Relaxed point defects in MgSb4Te7 (P-3m1)

Each is one defect in a periodic cell, named by the atoms that it adds and removes. Nearby atoms may have rearranged, and its site needn't be the most stable one. Unless it was free, the lattice is the bulk crystal's, which may come from another functional.

One interstitial Sb atom (Mg7Sb29Te49, charge +3), relaxed in r2SCAN+rVV10:
85
Lattice="8.5663 7.4186 0 10.7079 -3.7093 0 -4.2831 0 -24.0423" pbc="T T T"
Te 4.286 -2.466 -22.46
Te -2.145 1.231 -22.516
Te 2.147 1.24 -22.514
Te 6.403 1.243 -22.485
Te 10.71 1.242 -22.516
Te 8.58 4.933 -22.499
Te 4.291 4.979 -22.486
Sb 0.012 2.455 -20.716
Sb 6.4 -1.325 -20.486
Sb 2.226 -1.243 -20.47
Sb 4.405 2.381 -20.498
Sb 12.82 2.502 -20.48
Sb 8.616 2.607 -20.523
Sb 6.319 6.142 -20.489
Te -0.009 -0.03 -18.86
Te 8.544 0.014 -18.887
Te 2.153 3.687 -18.892
Te 4.314 -0.044 -18.776
Te 6.433 3.687 -18.805
Te 10.713 3.729 -18.788
Te 14.968 3.667 -18.781
Sb -0.032 2.5 -17.133
Te 6.398 1.28 -15.586
Te 8.577 4.932 -15.588
Te 4.306 4.982 -15.587
Te 12.846 4.972 -15.564
Te 8.537 -2.448 -15.471
Te 2.174 1.21 -15.485
Te 10.72 1.301 -15.503
Sb 4.307 2.537 -13.862
Sb 8.481 2.48 -13.867
Sb 6.461 6.097 -13.857
Sb 2.11 -1.343 -13.838
Sb 6.313 -1.149 -13.839
Sb 12.965 2.511 -13.834
Sb 10.697 -1.248 -13.558
Te 0.001 -0.026 -11.873
Te 4.278 0.014 -11.923
Te 8.541 0.012 -11.875
Te 12.874 0.017 -11.869
Te 6.425 3.708 -11.941
Te 10.704 3.684 -11.898
Te 15.006 3.711 -11.912
Sb 12.856 4.951 -9.982
Sb 8.586 -2.463 -9.891
Sb 6.41 1.228 -9.853
Sb 10.727 1.234 -9.914
Sb 2.155 1.258 -9.885
Sb 8.62 4.913 -9.866
Sb 4.305 4.994 -9.875
Te 6.4 -1.251 -8.234
Te 10.711 -1.272 -8.21
Te 8.573 2.425 -8.2
Te 4.282 2.471 -8.198
Te 12.86 2.471 -8.24
Te 6.451 6.171 -8.203
Te 10.718 6.164 -8.23
Te -0.009 0.005 -5.406
Te 4.268 0.011 -5.416
Te 8.556 0.011 -5.426
Te 12.833 0.012 -5.417
Te 6.415 3.727 -5.421
Te 10.695 3.722 -5.406
Te 14.984 3.72 -5.42
Sb 8.553 -2.477 -3.763
Sb 2.13 1.225 -3.754
Sb 6.412 1.242 -3.772
Sb 10.691 1.236 -3.761
Sb 14.962 1.234 -3.77
Sb 8.547 4.942 -3.75
Sb 12.841 4.941 -3.762
Te 10.697 -1.266 -1.701
Te 6.425 -1.249 -1.714
Te 12.817 2.442 -1.722
Te 4.276 2.46 -1.731
Te 8.553 2.467 -1.72
Te 17.112 2.464 -1.71
Te 10.715 6.161 -1.725
Mg 8.584 0.007 -0.156
Mg 14.947 3.712 -0.169
Mg 8.567 7.376 -0.161
Mg 4.291 0.008 -0.146
Mg 12.855 -0.023 -0.146
Mg 6.414 3.699 -0.143
Mg 10.7 3.706 -0.11

One interstitial Sb atom (Mg7Sb29Te49, charge +2, atomic moments summing to 0.5 μB), relaxed in r2SCAN+rVV10:
85
Lattice="8.5663 7.4186 0 10.7079 -3.7093 0 -4.2831 0 -24.0423" pbc="T T T"
Te 4.29 -2.417 -22.49
Te -2.132 1.256 -22.504
Te 2.145 1.265 -22.512
Te 6.437 1.259 -22.497
Te 10.729 1.257 -22.509
Te 4.314 5.001 -22.49
Te 8.586 4.963 -22.505
Sb 0.031 2.482 -20.719
Sb 2.236 -1.252 -20.482
Sb 6.406 -1.278 -20.499
Sb 4.386 2.428 -20.514
Sb 12.865 2.506 -20.484
Sb 8.615 2.583 -20.512
Sb 6.341 6.161 -20.489
Te 0.016 -0.012 -18.866
Te 8.547 0.033 -18.878
Te 2.184 3.714 -18.9
Te 4.312 -0.006 -18.798
Te 6.438 3.701 -18.821
Te 10.735 3.734 -18.798
Te 14.985 3.696 -18.792
Sb -0.019 2.471 -17.135
Te 6.401 1.256 -15.577
Te 8.551 4.944 -15.581
Te 4.292 4.95 -15.57
Te 12.841 4.953 -15.561
Te 8.514 -2.468 -15.472
Te 2.193 1.189 -15.497
Te 10.709 1.282 -15.511
Sb 8.477 2.475 -13.864
Sb 6.422 6.11 -13.866
Sb 2.097 -1.33 -13.837
Sb 6.31 -1.198 -13.838
Sb 4.308 2.496 -13.834
Sb 12.937 2.496 -13.829
Sb 10.687 -1.257 -13.567
Te -0.011 -0.034 -11.88
Te 4.253 -0.003 -11.886
Te 8.535 -0.005 -11.887
Te 12.865 -0.003 -11.88
Te 6.427 3.675 -11.912
Te 10.698 3.675 -11.887
Te 14.987 3.687 -11.909
Sb 12.857 4.941 -9.965
Sb 8.58 -2.456 -9.878
Sb 2.164 1.221 -9.906
Sb 6.408 1.235 -9.888
Sb 10.709 1.235 -9.919
Sb 8.607 4.907 -9.882
Sb 4.297 4.968 -9.874
Te 6.389 -1.26 -8.224
Te 10.698 -1.277 -8.212
Te 4.276 2.435 -8.207
Te 8.569 2.424 -8.21
Te 12.849 2.438 -8.231
Te 10.712 6.141 -8.228
Te 6.435 6.163 -8.211
Te -0.009 0.006 -5.417
Te 4.275 0.006 -5.423
Te 8.549 0.012 -5.422
Te 12.831 0.011 -5.424
Te 6.414 3.726 -5.427
Te 10.694 3.727 -5.404
Te 14.98 3.718 -5.42
Sb 8.556 -2.469 -3.758
Sb 2.134 1.229 -3.758
Sb 6.412 1.243 -3.762
Sb 10.692 1.238 -3.761
Sb 14.966 1.236 -3.767
Sb 8.544 4.95 -3.751
Sb 12.845 4.946 -3.756
Te 10.698 -1.261 -1.709
Te 6.426 -1.244 -1.71
Te 12.829 2.444 -1.723
Te 4.268 2.457 -1.72
Te 8.555 2.468 -1.706
Te 17.11 2.461 -1.699
Te 10.705 6.161 -1.72
Mg 14.954 3.725 -0.152
Mg 8.569 7.396 -0.154
Mg 4.285 0.004 -0.133
Mg 8.597 0.013 -0.143
Mg 12.855 -0.005 -0.13
Mg 6.414 3.706 -0.137
Mg 10.718 3.711 -0.108

Mg in place of one Te atom (Mg8Sb28Te48, charge +2), relaxed in r2SCAN+rVV10:
84
Lattice="8.5663 7.4186 0 10.7079 -3.7093 0 -4.2831 0 -24.0423" pbc="T T T"
Mg 0.004 -0.06 -24.03
Mg 4.214 0.065 -24.027
Mg 10.792 3.78 -24.026
Te 4.328 -2.412 -22.459
Te -2.104 1.275 -22.483
Te 2.097 1.287 -22.47
Te 6.419 1.261 -22.461
Te 10.703 1.295 -22.468
Te 8.589 4.937 -22.46
Te 4.299 4.983 -22.438
Sb 2.157 -1.221 -20.398
Sb 6.455 -1.205 -20.397
Sb -0.002 2.488 -20.394
Sb 4.299 2.496 -20.395
Sb 8.588 2.471 -20.403
Sb 12.868 2.489 -20.392
Sb 6.44 6.193 -20.399
Te 0.011 0.01 -18.727
Te 4.302 -0.001 -18.736
Te 8.57 0.009 -18.717
Te 2.149 3.715 -18.731
Te 6.419 3.715 -18.739
Te 10.713 3.716 -18.733
Te 15.009 3.708 -18.734
Te 8.552 -2.476 -15.659
Te 6.413 1.246 -15.67
Te 10.694 1.23 -15.706
Te 2.143 1.265 -15.672
Te 4.262 4.925 -15.664
Te 8.549 4.962 -15.705
Te 12.872 4.955 -15.684
Sb 2.2 -1.218 -14.053
Sb 8.53 2.439 -14.067
Sb 6.457 -1.322 -13.965
Sb 10.596 -1.212 -13.958
Sb 12.872 2.416 -13.984
Sb 4.244 2.416 -13.93
Sb 6.39 6.018 -13.902
Te 4.272 -0.038 -11.988
Te 8.55 -0.002 -12.006
Te 6.433 3.637 -12.001
Te 2.124 3.673 -11.978
Te 14.98 3.652 -12.046
Te -0.052 -0.014 -11.919
Te 10.734 3.72 -11.914
Sb 8.694 -2.553 -10.088
Sb 2.228 1.142 -10.066
Sb 12.725 4.772 -10.084
Sb 4.304 4.881 -10.077
Sb 10.686 1.13 -10.005
Sb 8.503 4.854 -10
Sb 6.426 0.936 -9.645
Te 10.696 6.081 -8.351
Te 10.701 -1.327 -8.341
Te 4.3 2.408 -8.302
Te 8.552 2.39 -8.258
Te 12.832 2.375 -8.349
Te 6.427 6.151 -8.347
Mg 6.423 -0.892 -7.176
Te 14.984 3.946 -5.654
Te 4.295 0.084 -5.461
Te -0.013 0.036 -5.388
Te 8.558 0.043 -5.447
Te 12.849 0.048 -5.35
Te 6.446 3.737 -5.384
Te 10.721 3.768 -5.391
Sb 8.486 -2.443 -3.819
Sb 12.885 5.063 -3.837
Sb 15.044 1.115 -3.664
Sb 6.474 1.243 -3.742
Sb 8.567 4.979 -3.688
Sb 1.935 1.327 -3.63
Sb 10.866 1.408 -3.642
Te 10.715 -1.259 -1.714
Te 6.419 -1.208 -1.706
Te 8.555 2.485 -1.681
Te 12.805 2.5 -1.724
Te 17.124 2.504 -1.698
Te 4.292 2.6 -1.746
Te 10.736 6.202 -1.71
Mg 0.027 0.005 -0.027
Mg 12.84 0.043 -0.023
Mg 10.701 3.74 -0.019
Mg 6.441 3.764 -0.018

Mg in place of one Te atom (Mg8Sb28Te48, charge -2), relaxed in r2SCAN+rVV10:
84
Lattice="8.5663 7.4186 0 10.7079 -3.7093 0 -4.2831 0 -24.0423" pbc="T T T"
Te 4.304 -2.457 -22.463
Te 6.427 1.228 -22.454
Te 10.708 1.251 -22.46
Te 8.57 4.932 -22.467
Te -2.122 1.245 -22.442
Te 2.139 1.244 -22.444
Te 4.28 4.951 -22.431
Sb 2.151 -1.242 -20.364
Sb 6.441 -1.244 -20.37
Sb 0 2.461 -20.356
Sb 4.297 2.457 -20.359
Sb 8.577 2.461 -20.376
Sb 6.428 6.169 -20.369
Sb 12.857 2.466 -20.347
Te 0.003 -0.024 -18.684
Te 4.282 -0.035 -18.682
Te 8.566 -0.021 -18.685
Te 2.15 3.692 -18.677
Te 6.429 3.682 -18.687
Te 10.698 3.69 -18.684
Te 15.007 3.685 -18.685
Te 8.567 -2.467 -15.69
Te 2.134 1.267 -15.705
Te 6.436 1.259 -15.689
Te 10.715 1.272 -15.693
Te 4.294 4.988 -15.685
Te 8.565 4.97 -15.675
Te 12.84 4.959 -15.714
Sb 6.4 -1.239 -14.043
Sb 10.627 -1.226 -14
Sb 4.312 2.351 -13.951
Sb 12.922 2.539 -13.994
Sb 2.015 -1.169 -13.934
Sb 8.658 2.477 -13.883
Sb 6.359 6.106 -13.874
Te -0.009 0.029 -12.023
Te 4.301 -0.03 -12.038
Te 8.54 -0.021 -12.03
Te 2.156 3.705 -12.007
Te 6.413 3.691 -12.029
Te 10.734 3.713 -12.026
Te 14.979 3.754 -12.024
Sb 10.69 1.248 -10.177
Sb 4.308 4.981 -10.155
Sb 2.185 1.235 -10.15
Sb 8.576 4.936 -10.129
Sb 6.412 1.059 -9.73
Sb 8.465 -2.369 -9.545
Sb 13.015 5.038 -9.479
Te 4.283 2.488 -8.364
Te 8.564 2.466 -8.368
Te 10.786 -1.244 -8.33
Te 12.829 2.391 -8.343
Te 6.464 6.126 -8.347
Te 10.654 6.154 -8.309
Mg 6.452 -1.193 -7.749
Te 8.462 -0.056 -5.543
Te 4.347 -0.031 -5.519
Te 14.992 3.756 -5.504
Te -0.02 0.004 -5.402
Te 12.851 0 -5.381
Te 6.423 3.707 -5.407
Te 10.705 3.711 -5.417
Sb 8.514 -2.472 -3.789
Sb 6.421 1.191 -3.793
Sb 12.871 4.975 -3.8
Sb 2.047 1.247 -3.702
Sb 15.02 1.176 -3.712
Sb 10.767 1.285 -3.724
Sb 8.563 4.936 -3.711
Te 6.416 -1.264 -1.692
Te 10.744 -1.288 -1.699
Te 8.565 2.441 -1.672
Te 12.772 2.424 -1.73
Te 17.109 2.443 -1.68
Te 4.283 2.464 -1.696
Te 10.705 6.16 -1.681
Mg 4.287 -0.018 -0.02
Mg 8.547 0.005 -0.015
Mg 12.856 -0.011 -0.03
Mg 6.427 3.701 -0.027
Mg 10.683 3.699 -0.019
Mg 15.015 3.72 -0.006
Mg 8.581 7.401 -0.021

Mg in place of one Te atom (Mg8Sb28Te48, charge -4), relaxed in r2SCAN+rVV10:
84
Lattice="8.5663 7.4186 0 10.7079 -3.7093 0 -4.2831 0 -24.0423" pbc="T T T"
Te 4.288 -2.46 -22.412
Te -2.133 1.246 -22.413
Te 2.153 1.25 -22.4
Te 6.433 1.247 -22.408
Te 10.705 1.242 -22.416
Te 4.289 4.955 -22.423
Te 8.575 4.957 -22.413
Sb 2.16 -1.245 -20.33
Sb 6.459 -1.233 -20.329
Sb 0.007 2.472 -20.32
Sb 4.3 2.467 -20.335
Sb 8.58 2.472 -20.318
Sb 12.851 2.483 -20.342
Sb 6.436 6.164 -20.349
Te 0.002 -0.03 -18.659
Te 4.3 -0.023 -18.653
Te 2.157 3.695 -18.658
Te 14.993 3.688 -18.67
Te 8.574 -0.025 -18.623
Te 6.434 3.701 -18.641
Te 10.72 3.686 -18.636
Te 10.638 1.187 -15.785
Te 6.369 1.357 -15.775
Te 8.682 4.928 -15.797
Te 8.535 -2.49 -15.673
Te 2.146 1.247 -15.715
Te 12.893 4.945 -15.642
Te 4.278 5.025 -15.627
Sb 8.545 2.48 -14.193
Sb 10.675 -1.193 -14.058
Sb 2.102 -1.299 -14.021
Sb 4.307 2.48 -14.01
Sb 6.393 -1.423 -13.807
Sb 13.01 2.549 -13.766
Sb 6.247 6.292 -13.79
Te 0.024 0.007 -12.017
Te 4.292 0.01 -12.01
Te 8.596 0.013 -12.019
Te 12.829 -0.013 -12.033
Te 6.424 3.699 -12.04
Te 10.691 3.708 -12.037
Mg 14.993 3.712 -12.023
Sb 8.412 -2.547 -10.282
Sb 13.037 4.841 -10.248
Sb 4.324 5.131 -10.245
Sb 6.407 1.232 -10.04
Sb 10.75 1.196 -9.998
Sb 8.611 5.01 -10.03
Sb 2.171 1.233 -9.862
Te 6.442 -1.317 -8.418
Te 12.89 2.489 -8.377
Te 6.39 6.185 -8.406
Te 10.784 -1.183 -8.272
Te 4.34 2.355 -8.275
Te 8.573 2.465 -8.338
Te 10.595 6.204 -8.254
Te -0.013 0.026 -5.411
Te 4.285 0.013 -5.407
Te 8.557 0.013 -5.391
Te 12.848 0.024 -5.421
Te 6.416 3.73 -5.392
Te 10.715 3.736 -5.391
Te 14.997 3.728 -5.372
Sb 8.57 -2.48 -3.699
Sb 2.128 1.233 -3.726
Sb 6.416 1.241 -3.708
Sb 10.704 1.237 -3.724
Sb 14.964 1.23 -3.713
Sb 8.555 4.954 -3.717
Sb 12.843 4.966 -3.698
Te 6.423 -1.247 -1.62
Te 10.717 -1.241 -1.626
Te 4.279 2.46 -1.635
Te 8.56 2.46 -1.644
Te 12.845 2.462 -1.634
Te 17.135 2.458 -1.633
Te 10.704 6.168 -1.632
Mg 10.704 -3.709 -0.002
Mg 4.288 -0.002 -0.001
Mg 8.572 0.007 0
Mg 12.852 0 0
Mg 6.422 3.704 -0.002
Mg 10.706 3.71 0
Mg 15.001 3.707 -0.001

Mg in place of one Te atom (Mg8Sb28Te48, charge -1, atomic moments summing to 0.5 μB), relaxed in r2SCAN+rVV10:
84
Lattice="8.5663 7.4186 0 10.7079 -3.7093 0 -4.2831 0 -24.0423" pbc="T T T"
Te 4.304 -2.467 -22.469
Te -2.124 1.23 -22.455
Te 2.126 1.232 -22.461
Te 6.423 1.216 -22.464
Te 10.702 1.24 -22.475
Te 8.566 4.918 -22.483
Te 4.277 4.936 -22.449
Sb 2.147 -1.254 -20.392
Sb 6.443 -1.251 -20.384
Sb -0.003 2.45 -20.376
Sb 4.29 2.45 -20.384
Sb 8.575 2.453 -20.401
Sb 12.856 2.454 -20.373
Sb 6.424 6.156 -20.397
Te -0.003 -0.04 -18.706
Te 4.273 -0.047 -18.709
Te 8.565 -0.024 -18.701
Te 2.147 3.678 -18.7
Te 6.422 3.667 -18.716
Te 10.7 3.68 -18.708
Te 15.002 3.665 -18.71
Te 8.566 -2.458 -15.669
Te 2.105 1.252 -15.676
Te 6.413 1.258 -15.66
Te 10.729 1.286 -15.665
Te 12.867 4.958 -15.671
Te 8.554 4.934 -15.62
Te 4.288 4.966 -15.64
Sb 6.417 -1.226 -14.001
Sb 10.662 -1.22 -14.005
Sb 12.916 2.54 -13.954
Sb 2.035 -1.175 -13.901
Sb 4.313 2.382 -13.934
Sb 8.673 2.488 -13.867
Sb 6.361 6.135 -13.839
Te -0.008 0.031 -12.002
Te 4.305 -0.042 -11.998
Te 8.549 -0.041 -11.955
Te 12.856 0.001 -11.975
Te 6.398 3.694 -12
Te 10.714 3.714 -11.991
Te 14.987 3.758 -11.99
Sb 2.215 1.253 -10.123
Sb 10.71 1.254 -10.112
Sb 4.308 5.008 -10.11
Sb 8.58 4.977 -10.096
Sb 6.461 1.115 -9.831
Sb 8.502 -2.318 -9.628
Sb 12.963 5.047 -9.535
Te 4.299 2.478 -8.362
Te 8.569 2.481 -8.358
Te 10.794 -1.237 -8.317
Te 12.836 2.434 -8.306
Te 6.451 6.173 -8.343
Te 10.643 6.171 -8.296
Mg 6.427 -1.211 -7.761
Te 8.455 -0.058 -5.554
Te 4.351 -0.033 -5.527
Te 14.995 3.774 -5.506
Te -0.019 -0.004 -5.401
Te 12.848 -0.003 -5.387
Te 6.429 3.704 -5.413
Te 10.702 3.713 -5.414
Sb 8.514 -2.471 -3.791
Sb 6.431 1.187 -3.8
Sb 12.871 4.979 -3.804
Sb 2.039 1.24 -3.706
Sb 15.018 1.153 -3.714
Sb 10.771 1.286 -3.725
Sb 8.562 4.93 -3.71
Te 12.766 2.423 -1.753
Te 6.413 -1.265 -1.705
Te 10.75 -1.296 -1.716
Te 8.563 2.434 -1.684
Te 17.104 2.445 -1.695
Te 4.279 2.484 -1.718
Te 10.704 6.161 -1.694
Mg 4.282 -0.029 -0.035
Mg 8.54 -0.001 -0.028
Mg 12.852 -0.016 -0.042
Mg 6.424 3.697 -0.044
Mg 10.683 3.691 -0.036
Mg 15.022 3.716 -0.014
Mg 8.577 7.391 -0.036

Mg in place of one Te atom (Mg8Sb28Te48, charge -3, atomic moments summing to 0.5 μB), relaxed in r2SCAN+rVV10:
84
Lattice="8.5663 7.4186 0 10.7079 -3.7093 0 -4.2831 0 -24.0423" pbc="T T T"
Te 4.29 -2.46 -22.412
Te -2.138 1.247 -22.411
Te 2.151 1.248 -22.404
Te 6.431 1.246 -22.409
Te 10.709 1.244 -22.415
Te 4.29 4.954 -22.418
Te 8.573 4.96 -22.414
Sb 12.859 2.476 -20.358
Sb 6.433 6.166 -20.353
Sb 2.163 -1.248 -20.345
Sb 6.453 -1.234 -20.34
Sb 0.008 2.467 -20.34
Sb 4.299 2.464 -20.339
Sb 8.583 2.471 -20.339
Te 0.009 -0.03 -18.675
Te 4.296 -0.024 -18.663
Te 2.148 3.694 -18.671
Te 6.437 3.695 -18.654
Te 10.723 3.678 -18.661
Te 14.992 3.69 -18.676
Te 8.576 -0.014 -18.648
Te 8.56 -2.465 -15.719
Te 2.146 1.24 -15.693
Te 10.641 1.228 -15.722
Te 6.385 1.338 -15.729
Te 8.65 4.941 -15.729
Te 4.256 4.988 -15.667
Te 12.896 4.949 -15.636
Sb 8.546 2.497 -14.099
Sb 2.12 -1.297 -13.978
Sb 10.698 -1.194 -14.035
Sb 4.31 2.425 -13.977
Sb 6.452 -1.424 -13.857
Sb 6.204 6.299 -13.931
Sb 13.023 2.497 -13.799
Te -0.009 0.005 -12.028
Te 4.326 -0.025 -12.018
Te 8.597 0.015 -12.011
Te 12.827 -0.015 -12.036
Te 6.389 3.735 -12.029
Te 10.722 3.705 -12.021
Mg 14.996 3.71 -12.025
Sb 8.398 -2.494 -10.246
Sb 4.263 5.134 -10.194
Sb 6.406 1.286 -10.071
Sb 13.08 4.831 -10.116
Sb 8.592 5.007 -10.075
Sb 10.725 1.197 -10.013
Sb 2.174 1.213 -9.946
Te 6.459 -1.276 -8.377
Te 8.568 2.471 -8.357
Te 6.387 6.181 -8.413
Te 10.788 -1.224 -8.327
Te 4.33 2.373 -8.319
Te 12.866 2.467 -8.329
Te 10.628 6.184 -8.323
Te -0.012 0.027 -5.387
Te 4.28 0.018 -5.392
Te 8.564 0.015 -5.382
Te 12.844 0.014 -5.402
Te 6.419 3.732 -5.382
Te 10.707 3.74 -5.376
Te 14.998 3.728 -5.368
Sb 8.563 -2.474 -3.686
Sb 2.127 1.236 -3.708
Sb 6.418 1.245 -3.705
Sb 10.702 1.242 -3.709
Sb 14.966 1.233 -3.702
Sb 8.552 4.957 -3.7
Sb 12.847 4.964 -3.694
Te 6.424 -1.246 -1.627
Te 10.713 -1.242 -1.631
Te 4.28 2.461 -1.635
Te 8.563 2.461 -1.642
Te 12.847 2.462 -1.637
Te 17.133 2.461 -1.633
Te 10.705 6.167 -1.631
Mg 0 -0.001 -0.002
Mg 4.286 -0.001 -0.003
Mg 8.572 0.006 -0.002
Mg 12.851 0 -0.002
Mg 6.424 3.704 -0.003
Mg 10.709 3.709 0
Mg 14.996 3.71 -0.002

Sb in place of one Mg atom (Mg15Sb65Te112, charge +1), relaxed in r2SCAN+rVV10:
192
Lattice="17.1326 0 0 8.5663 14.8373 0 0 0 24.0423" pbc="T T T"
Sb 0 0 -0.002
Mg 8.566 -0.001 -0.001
Mg 12.821 0 0
Mg 14.976 3.736 -0.001
Mg 19.286 3.734 0
Mg 4.283 7.418 -0.001
Mg 12.849 7.418 -0.001
Mg 17.133 7.417 0.002
Mg 6.412 11.101 -0.002
Mg 10.724 11.101 -0.002
Mg 14.992 11.125 0.001
Mg 19.276 11.126 0.002
Mg 12.875 14.836 -0.002
Te 6.423 1.239 1.639
Te 10.701 1.241 1.64
Te 4.285 4.941 1.641
Te 8.561 4.942 1.636
Te 12.837 4.942 1.644
Te 17.128 4.937 1.636
Te 6.425 8.644 1.641
Te 10.701 8.642 1.643
Te 14.986 8.648 1.636
Te 19.275 8.648 1.635
Te 12.842 12.361 1.633
Te 17.132 12.363 1.633
Te 21.421 12.363 1.634
Te 2.197 1.267 1.672
Te 14.93 1.268 1.673
Te 8.566 12.29 1.668
Sb 4.298 2.474 3.707
Sb 8.562 2.459 3.669
Sb 12.823 2.478 3.708
Sb 17.128 2.48 3.717
Sb 6.417 6.176 3.673
Sb 10.704 6.174 3.677
Sb 14.989 6.181 3.676
Sb 19.268 6.18 3.676
Sb 8.564 9.858 3.707
Sb 12.853 9.879 3.675
Sb 17.132 9.883 3.671
Sb 21.408 9.88 3.676
Sb 10.72 13.584 3.711
Sb 14.991 13.587 3.672
Sb 19.269 13.588 3.673
Sb 23.542 13.587 3.713
Te 12.844 7.411 5.348
Te 17.127 7.415 5.34
Te 21.406 7.41 5.348
Te 14.989 11.117 5.339
Te 19.267 11.119 5.339
Te 17.125 14.824 5.34
Te 6.438 3.71 5.36
Te 10.68 3.702 5.369
Te 14.982 3.714 5.366
Te 19.269 3.712 5.367
Te 8.553 7.392 5.37
Te 10.709 11.114 5.364
Te 23.545 11.112 5.364
Te 8.562 14.827 5.369
Te 12.854 14.824 5.366
Te 21.399 14.826 5.365
Te 6.432 1.239 8.35
Te 10.712 1.238 8.35
Te 14.997 1.238 8.349
Te 12.853 4.949 8.347
Te 4.292 4.95 8.349
Te 8.576 4.95 8.348
Te 10.714 8.654 8.348
Te 14.997 8.658 8.348
Te 19.281 8.658 8.347
Te 8.573 12.365 8.348
Te 17.139 12.37 8.346
Te 21.423 12.367 8.35
Te 2.149 1.239 8.35
Te 17.136 4.95 8.351
Te 6.43 8.655 8.351
Te 12.855 12.364 8.35
Sb 12.846 2.469 10.049
Sb 17.13 2.47 10.049
Sb 14.988 6.181 10.049
Sb 19.27 6.18 10.046
Sb 8.563 9.889 10.049
Sb 12.848 9.889 10.049
Sb 17.131 9.891 10.046
Sb 21.413 9.89 10.048
Sb 10.705 13.598 10.049
Sb 14.988 13.597 10.047
Sb 19.272 13.597 10.048
Sb 23.555 13.598 10.048
Sb 4.281 2.47 10.05
Sb 8.565 2.47 10.051
Sb 6.423 6.181 10.052
Sb 10.708 6.181 10.051
Te 0 0 12.021
Te 4.284 -0.001 12.022
Te 8.566 0 12.021
Te 12.849 0 12.021
Te 2.142 3.71 12.022
Te 6.424 3.709 12.023
Te 10.708 3.71 12.023
Te 14.991 3.71 12.021
Te 4.283 7.418 12.021
Te 8.567 7.418 12.023
Te 12.849 7.418 12.021
Te 17.131 7.419 12.019
Te 6.425 11.127 12.021
Te 10.708 11.127 12.022
Te 14.991 11.127 12.02
Te 19.274 11.128 12.019
Sb 2.143 1.238 13.995
Sb 6.427 1.24 13.995
Sb 10.711 1.24 13.996
Sb 14.994 1.239 13.994
Sb 4.287 4.947 13.995
Sb 8.568 4.947 13.997
Sb 12.851 4.948 13.994
Sb 17.136 4.948 13.993
Sb 6.428 8.657 13.996
Sb 10.71 8.655 13.994
Sb 14.992 8.656 13.992
Sb 19.276 8.656 13.99
Sb 8.568 12.367 13.993
Sb 12.852 12.368 13.994
Sb 17.134 12.367 13.991
Sb 21.418 12.366 13.992
Te 4.275 2.47 15.694
Te 8.56 2.468 15.696
Te 12.843 2.473 15.692
Te 17.126 2.472 15.695
Te 6.418 6.181 15.697
Te 10.701 6.177 15.695
Te 14.984 6.182 15.695
Te 19.269 6.182 15.692
Te 8.562 9.887 15.692
Te 12.845 9.886 15.695
Te 17.124 9.886 15.696
Te 21.407 9.887 15.693
Te 10.701 13.597 15.693
Te 14.986 13.599 15.693
Te 19.267 13.598 15.693
Te 23.549 13.597 15.693
Te 4.301 0.009 18.675
Te 8.574 0.012 18.698
Te 12.844 0.012 18.675
Te 17.135 0.009 18.67
Te 2.154 3.723 18.675
Te 6.433 3.718 18.701
Te 10.71 3.719 18.702
Te 14.988 3.722 18.677
Te 4.293 7.426 18.692
Te 8.573 7.421 18.696
Te 12.854 7.425 18.692
Te 17.146 7.442 18.67
Te 6.428 11.124 18.673
Te 10.715 11.122 18.675
Te 15.017 11.135 18.67
Te 19.259 11.125 18.681
Sb 2.157 1.248 20.326
Sb 14.977 1.251 20.33
Sb 17.134 4.978 20.333
Sb 8.569 12.356 20.324
Sb 12.873 12.357 20.332
Sb 21.399 12.361 20.334
Sb 6.431 1.248 20.367
Sb 10.706 1.249 20.368
Sb 4.291 4.955 20.364
Sb 8.567 4.954 20.369
Sb 12.845 4.957 20.365
Sb 6.432 8.654 20.364
Sb 10.708 8.655 20.364
Sb 14.993 8.662 20.361
Sb 19.282 8.659 20.368
Sb 17.135 12.377 20.371
Te 4.278 2.473 22.405
Te 8.566 2.474 22.407
Te 12.857 2.475 22.407
Te 17.131 2.545 22.373
Te 6.423 6.188 22.405
Te 10.713 6.188 22.405
Te 14.996 6.195 22.397
Te 19.273 6.191 22.399
Te 8.57 9.899 22.405
Te 12.861 9.894 22.396
Te 17.136 9.893 22.405
Te 21.413 9.895 22.398
Te 10.768 13.566 22.367
Te 14.996 13.596 22.4
Te 19.274 13.597 22.4
Te 23.5 13.568 22.368
Mg 6.421 3.71 24.038
Mg 10.706 3.711 24.039
Mg 8.566 7.419 24.038
